Relaxed crystal structures

MnFeSc2O6 (R3m), relaxed in r2SCAN+U:
{"group": "R3m", "cell": {"a": 3.335, "c": 34.897}, "sites": [["Sc", "3a", 0, 0, 0.7475], ["Sc", "3a", 0, 0, 0.251], ["Mn", "3a", 0, 0, 0.0027], ["Fe", "3a", 0, 0, 0.5012], ["O", "3a", 0, 0, 0.6741], ["O", "3a", 0, 0, 0.1722], ["O", "3a", 0, 0, 0.0575], ["O", "3a", 0, 0, 0.9484], ["O", "3a", 0, 0, 0.5596], ["O", "3a", 0, 0, 0.4454]]}

MnFeIn2O6 (R3m), relaxed in r2SCAN+U:
{"group": "R3m", "cell": {"a": 3.357, "c": 36.037}, "sites": [["In", "3a", 0, 0, 0.7474], ["In", "3a", 0, 0, 0.2505], ["Mn", "3a", 0, 0, 0], ["Fe", "3a", 0, 0, 0.4995], ["O", "3a", 0, 0, 0.668], ["O", "3a", 0, 0, 0.1672], ["O", "3a", 0, 0, 0.0535], ["O", "3a", 0, 0, 0.9466], ["O", "3a", 0, 0, 0.5557], ["O", "3a", 0, 0, 0.444]]}

CoMnIn2O6 (Pm), relaxed in r2SCAN+U:
{"group": "Pm", "cell": {"a": 5.871, "b": 3.39, "c": 11.548, "beta": 90.04}, "sites": [["Co", "1a", 0, 0, 0], ["Co", "1b", 0.4975, 0.5, 0.9989], ["Mn", "1a", 0.3325, 0, 0.5001], ["Mn", "1b", 0.8308, 0.5, 0.4977], ["In", "1a", 0.6651, 0, 0.2333], ["In", "1a", 0.6658, 0, 0.7444], ["In", "1b", 0.1648, 0.5, 0.2571], ["In", "1b", 0.1664, 0.5, 0.766], ["O", "1a", 0.0115, 0, 0.1633], ["O", "1a", 0.3241, 0, 0.6651], ["O", "1a", 0.3436, 0, 0.3348], ["O", "1a", 0.6641, 0, 0.5045], ["O", "1a", 0.6651, 0, 0.0074], ["O", "1a", 0.9847, 0, 0.8345], ["O", "1b", 0.1633, 0.5, 0.4889], ["O", "1b", 0.1731, 0.5, 0.9774], ["O", "1b", 0.4835, 0.5, 0.1591], ["O", "1b", 0.5135, 0.5, 0.8342], ["O", "1b", 0.8208, 0.5, 0.3306], ["O", "1b", 0.8419, 0.5, 0.6607]]}

MnFeIn2O6 (Pmmn), relaxed in r2SCAN+U:
{"group": "Pmmn", "origin": 2, "cell": {"a": 3.365, "b": 11.932, "c": 5.841}, "sites": [["In", "4e", 0.25, -0.0033, 0.248], ["Mn", "2a", 0.25, 0.25, 0.5796], ["Fe", "2b", 0.25, 0.75, 0.9148], ["O", "2a", 0.25, 0.25, 0.2423], ["O", "2b", 0.25, 0.75, 0.2438], ["O", "4e", 0.25, 0.089, 0.5777], ["O", "4e", 0.25, 0.5819, 0.9102]]}

MnFeIn2O6 (Ibca), relaxed in r2SCAN+U:
{"group": "Ibca", "cell": {"a": 9.891, "b": 9.724, "c": 9.882}, "sites": [["Fe", "8b", 0.25, 0.25, 0.25], ["Mn", "8c", 0.4707, 0, 0.25], ["In", "8d", 0.25, 0.4662, 0], ["In", "8e", 0, 0.25, 0.4615], ["O", "16f", 0.3759, 0.1713, 0.3851], ["O", "16f", 0.3894, 0.3941, 0.166], ["O", "16f", 0.1538, 0.3893, 0.3723]]}

MnFeSc2O6 (P21/m), relaxed in r2SCAN+U:
{"group": "P2_1/m", "cell": {"a": 5.829, "b": 3.339, "c": 11.392, "beta": 90.17}, "sites": [["Sc", "2e", 0.2503, 0.25, 0.9768], ["Sc", "2e", 0.2432, 0.25, 0.4802], ["Mn", "2e", 0.584, 0.25, 0.2513], ["Fe", "2e", 0.9087, 0.25, 0.7546], ["O", "2e", 0.2503, 0.25, 0.2719], ["O", "2e", 0.237, 0.25, 0.7756], ["O", "2e", 0.6013, 0.25, 0.4176], ["O", "2e", 0.5519, 0.25, 0.0877], ["O", "2e", 0.8902, 0.25, 0.9257], ["O", "2e", 0.9387, 0.25, 0.5829]]}

MnFeSc2O6 (Cm), relaxed in r2SCAN+U:
{"group": "Cm", "cell": {"a": 5.796, "b": 10.04, "c": 11.4, "beta": 90.08}, "sites": [["Sc", "2a", 0, 0, 0.273], ["Sc", "2a", -0.0004, 0, 0.7745], ["Sc", "4b", -0.007, 0.3329, 0.2294], ["Sc", "4b", -0.0075, 0.3337, 0.7321], ["Fe", "2a", 0.3315, 0, -0.0012], ["Mn", "4b", 0.8272, 0.1651, -0.0006], ["Mn", "2a", 0.6649, 0, 0.499], ["Fe", "4b", 0.1621, 0.1679, 0.4985], ["O", "2a", 0.3014, 0, 0.1716], ["O", "4b", 0.8427, 0.15, 0.1645], ["O", "2a", 0.6933, 0, 0.6641], ["O", "4b", 0.146, 0.1535, 0.6709], ["O", "2a", 0.636, 0, 0.335], ["O", "4b", 0.675, 0.3162, 0.3289], ["O", "2a", 0.3631, 0, 0.8287], ["O", "4b", 0.3106, 0.3196, 0.8353], ["O", "2a", 0.0038, 0, 0.4701], ["O", "2a", 0.0019, 0, 0.969], ["O", "4b", -0.0075, 0.3341, 0.0238], ["O", "4b", -0.0085, 0.3313, 0.5224]]}

MnFeSc2O6 (Ibca), relaxed in r2SCAN+U:
{"group": "Ibca", "cell": {"a": 9.763, "b": 9.563, "c": 9.67}, "sites": [["Fe", "8b", 0.25, 0.25, 0.25], ["Mn", "8c", 0.4726, 0, 0.25], ["Sc", "8d", 0.25, 0.4615, 0], ["Sc", "8e", 0, 0.25, 0.4584], ["O", "16f", 0.3765, 0.175, 0.3893], ["O", "16f", 0.3865, 0.3968, 0.1602], ["O", "16f", 0.1507, 0.3898, 0.3764]]}

MnFeSc2O6 (Pmn21), relaxed in r2SCAN+U:
{"group": "Pmn2_1", "cell": {"a": 10.048, "b": 5.793, "c": 11.396}, "sites": [["Sc", "2a", 0, 0.7472, 0.2758], ["Sc", "2a", 0, 0.7487, 0.774], ["Sc", "4b", 0.333, 0.7456, 0.2334], ["Sc", "4b", 0.1663, 0.2522, 0.2304], ["Mn", "2a", 0, 0.0792, 0.0006], ["Mn", "4b", 0.3341, 0.0805, 0.0003], ["Fe", "2a", 0, 0.4143, 0.4993], ["Fe", "4b", 0.1669, 0.5827, -0.0001], ["O", "2a", 0, 0.0494, 0.1658], ["O", "4b", 0.3485, 0.093, 0.1656], ["O", "2a", 0, 0.4433, 0.6719], ["O", "4b", 0.1517, 0.6018, 0.1721], ["O", "2a", 0, 0.112, 0.8364], ["O", "4b", 0.3177, 0.0644, 0.8363], ["O", "2a", 0, 0.3806, 0.3298], ["O", "4b", 0.1815, 0.5731, 0.8299], ["O", "2a", 0, 0.7486, 0.9703], ["O", "2a", 0, 0.7447, 0.4699], ["O", "4b", 0.333, 0.7419, 0.0238], ["O", "4b", 0.1665, 0.254, 0.0249]]}
